Relaxed surfaces of Hf8C4N (R-3m)

Miller indices refer to the conventional cell with roughly a = 3.3 Å, c = 63.5 Å. A slab's termination, or an adsorbate's site, needn't be the most stable one. Unless it was free, the lattice is the bulk crystal's, which may come from another functional.

A (0001) slab (4 C, 8 Hf and 1 N atoms), relaxed in r2SCAN:
13
Lattice="3.2668 0 0 -1.6334 2.8291 0 0 0 33.2893" pbc="T T F"
Hf 0 0 7.511
C 0 1.886 8.732
Hf 1.633 0.943 10.008
Hf 0 1.886 12.735
C 1.633 0.943 14.008
Hf 0 0 15.297
N 0 1.886 16.645
Hf 1.633 0.943 17.992
C 0 0 19.282
Hf 0 1.886 20.554
Hf 0 0 23.281
C 0 1.886 24.558
Hf 1.633 0.943 25.778

A (1 0 -1 16) slab (20 C, 40 Hf and 5 N atoms), relaxed in r2SCAN:
65
Lattice="3.2668 0 0 0 25.8901 0 0 0 24.2867" pbc="T T F"
C 1.633 4.802 7.409
C 1.633 11.294 7.455
C 1.633 17.756 7.513
Hf 0 3.259 7.621
Hf 0 6.326 7.565
Hf 0 9.759 7.644
Hf 0 12.816 7.626
N 1.633 20.992 7.637
C 1.633 24.176 7.582
Hf 0 25.681 7.619
Hf 0 16.275 7.67
Hf 0 19.363 7.722
Hf 0 22.531 7.758
Hf 1.633 4.829 9.741
Hf 1.633 1.525 9.779
C 0 6.421 9.789
Hf 1.633 7.975 9.806
Hf 1.633 11.29 9.8
C 0 12.888 9.85
C 0 25.796 9.818
Hf 1.633 14.433 9.872
Hf 1.633 17.729 9.885
C 0 19.348 9.907
N 0 22.575 9.856
Hf 1.633 24.246 9.926
Hf 1.633 20.898 9.967
Hf 0 6.502 12.035
Hf 0 0.032 12.087
C 1.633 1.626 12.057
Hf 0 3.207 12.121
C 1.633 8.073 12.112
Hf 0 12.953 12.1
N 1.633 24.241 12.143
Hf 0 9.639 12.187
C 1.633 14.519 12.174
Hf 0 19.385 12.166
C 1.633 20.967 12.23
Hf 0 22.56 12.2
Hf 0 16.091 12.252
Hf 1.633 1.695 14.32
N 0 0.017 14.431
C 0 3.244 14.38
Hf 1.633 4.864 14.402
Hf 1.633 8.159 14.415
C 0 9.705 14.437
Hf 1.633 24.237 14.361
Hf 1.633 11.303 14.486
Hf 1.633 14.618 14.48
C 0 16.172 14.497
Hf 1.633 17.764 14.545
Hf 1.633 21.068 14.508
C 0 22.687 14.469
Hf 0 0.061 16.528
N 1.633 1.601 16.65
Hf 0 3.23 16.565
Hf 0 6.317 16.616
Hf 0 12.834 16.643
Hf 0 9.776 16.661
Hf 0 16.267 16.722
Hf 0 19.334 16.666
Hf 0 22.801 16.668
C 1.633 24.307 16.705
C 1.633 4.836 16.773
C 1.633 11.298 16.832
C 1.633 17.79 16.878

A (1 0 -1 10) slab (16 C, 32 Hf and 4 N atoms), relaxed in r2SCAN:
52
Lattice="3.2668 0 0 0 23.0557 0 0 0 24.7447" pbc="T T F"
Hf 0 8.194 7.579
Hf 1.633 19.667 7.579
C 1.633 9.613 7.732
C 0 21.129 7.711
Hf 0 11.138 8.322
Hf 1.633 22.591 8.261
N 1.633 12.719 8.555
Hf 1.633 2.774 8.984
Hf 0 14.178 9.002
C 0 4.305 9.06
C 1.633 15.816 9.145
Hf 1.633 5.782 9.447
Hf 0 17.274 9.423
Hf 0 20.602 10.013
Hf 1.633 9.054 10.066
C 0 10.628 10.439
C 1.633 22.143 10.45
Hf 0 0.613 10.764
Hf 1.633 12.14 10.825
N 0 13.804 11.069
Hf 0 3.891 11.365
Hf 1.633 15.453 11.465
C 1.633 5.459 11.714
C 0 17.014 11.67
Hf 0 6.951 12.09
Hf 1.633 18.554 12.101
Hf 0 10.2 12.643
Hf 1.633 21.803 12.655
C 0 0.239 13.031
C 1.633 11.74 13.074
Hf 0 13.301 13.28
Hf 1.633 1.807 13.38
N 1.633 14.95 13.676
Hf 0 16.614 13.919
Hf 1.633 5.086 13.981
C 0 6.611 14.295
C 1.633 18.126 14.306
Hf 1.633 8.152 14.732
Hf 0 19.7 14.679
Hf 1.633 11.48 15.322
Hf 0 22.972 15.298
C 0 12.938 15.6
C 1.633 1.394 15.685
Hf 1.633 14.576 15.743
Hf 0 2.924 15.761
N 0 16.035 16.189
Hf 1.633 17.616 16.422
Hf 0 6.163 16.484
C 1.633 7.625 17.034
C 0 19.141 17.013
Hf 0 9.087 17.166
Hf 1.633 20.56 17.165

A (10-17) slab (16 C, 32 Hf and 4 N atoms), relaxed in r2SCAN:
52
Lattice="3.2668 0 0 -1.6334 22.0502 0 0 0 26.1555" pbc="T T F"
Hf 0 12.677 7.582
C 1.633 14.061 7.908
Hf 1.633 7.295 8.284
C 0 8.736 8.573
Hf 0 15.497 8.683
Hf 0 1.946 8.93
N 1.633 17.035 9.097
C 1.633 3.372 9.214
Hf 1.633 10.139 9.218
Hf 0 18.428 9.708
Hf 0 4.803 9.85
C 1.633 20.033 10.038
Hf 1.633 13.231 10.169
Hf 0 21.447 10.481
C 0 14.739 10.728
Hf 0 7.972 10.813
Hf 1.633 16.198 11.286
C 1.633 9.465 11.401
Hf 1.633 2.66 11.46
N 0 17.818 11.718
C 0 4.162 12.03
Hf 0 10.896 11.963
Hf 1.633 19.409 12.301
Hf 1.633 5.601 12.579
C 0 20.937 12.681
Hf 0 14.065 12.871
Hf 0 0.363 13.285
C 1.633 15.541 13.474
Hf 1.633 8.826 13.577
Hf 0 17.069 13.855
C 0 10.265 14.125
Hf 0 3.531 14.193
N 1.633 18.66 14.437
Hf 1.633 11.768 14.695
C 1.633 4.963 14.755
Hf 0 20.28 14.869
Hf 0 6.456 15.342
C 1.633 21.739 15.427
Hf 1.633 15.031 15.675
Hf 1.633 1.196 15.986
C 0 16.444 16.117
Hf 0 9.624 16.306
Hf 1.633 18.05 16.447
Hf 1.633 4.289 16.938
C 1.633 11.056 16.941
N 0 19.443 17.058
Hf 0 12.482 17.225
Hf 1.633 20.98 17.473
C 0 5.692 17.582
Hf 1.633 7.132 17.871
C 1.633 0.366 18.247
Hf 0 1.75 18.573
